Relaxed surfaces of LiReO3 (R3c)

Miller indices refer to the conventional cell with roughly a = 5.1 Å, c = 13.4 Å. A slab's termination, or an adsorbate's site, needn't be the most stable one. Unless it was free, the lattice is the bulk crystal's, which may come from another functional.

A (01-12) slab (4 Li, 12 O and 4 Re atoms), relaxed in RPBE with the first 10 atoms held:
20
Lattice="5.1692 0 0 0 5.4421 0 0 0 20.8178" pbc="T T F"
O 0.559 0.623 9.557
O 2.026 3.344 9.557
Li 2.585 1.043 9.814
Li 0 3.764 9.814
O 4.144 2.394 11.003
O 3.61 5.115 11.003
Re 0 0.798 11.438
Re 2.585 3.519 11.438
O 1.588 1.86 11.816
O 0.997 4.581 11.816
O 1.169 2.096 7.266
O 1.416 4.817 7.266
Re 0.045 0.632 7.699
Re 2.54 3.353 7.699
O 3.758 1.854 7.82
O 3.996 4.576 7.82
O 4.607 0.784 13.212
O 3.147 3.505 13.212
Li 2.907 1.585 13.332
Li 4.846 4.306 13.332

A (01-12) slab (4 Li, 12 O and 4 Re atoms), relaxed in RPBE with the first 10 atoms held:
20
Lattice="5.1692 0 0 0 5.4421 0 0 0 20.8178" pbc="T T F"
O 1.169 2.096 6.016
O 1.416 4.817 6.016
Re 0.045 0.632 6.449
Re 2.54 3.353 6.449
O 3.758 1.854 6.57
O 3.996 4.576 6.57
O 0.559 0.623 8.307
O 2.026 3.344 8.307
Li 2.585 1.043 8.564
Li 0 3.764 8.564
O 4.151 2.383 9.633
O 3.603 5.104 9.633
Re 5.161 0.796 10.209
Re 2.593 3.517 10.209
O 1.558 1.881 10.553
O 1.026 4.602 10.553
O 4.551 0.765 11.961
O 3.203 3.486 11.961
Li 2.872 1.581 12.077
Li 4.881 4.302 12.077

A (01-12) slab (4 Li, 12 O and 4 Re atoms), relaxed in RPBE with the first 10 atoms held:
20
Lattice="5.1692 0 0 0 5.4421 0 0 0 20.8178" pbc="T T F"
Li 2.907 1.585 6.236
Li 4.846 4.306 6.236
O 4.607 0.784 6.356
O 3.147 3.505 6.356
O 1.588 1.86 7.752
O 0.997 4.581 7.752
Re 0 0.798 8.13
Re 2.585 3.519 8.13
O 4.144 2.394 8.564
O 3.61 5.115 8.564
Li 2.574 1.083 9.659
Li 0.011 3.804 9.659
O 0.559 0.612 10.026
O 2.025 3.333 10.026
O 3.773 1.859 11.759
O 3.981 4.58 11.759
Re 0.044 0.623 11.878
Re 2.541 3.344 11.878
O 1.183 2.075 12.315
O 1.402 4.796 12.315
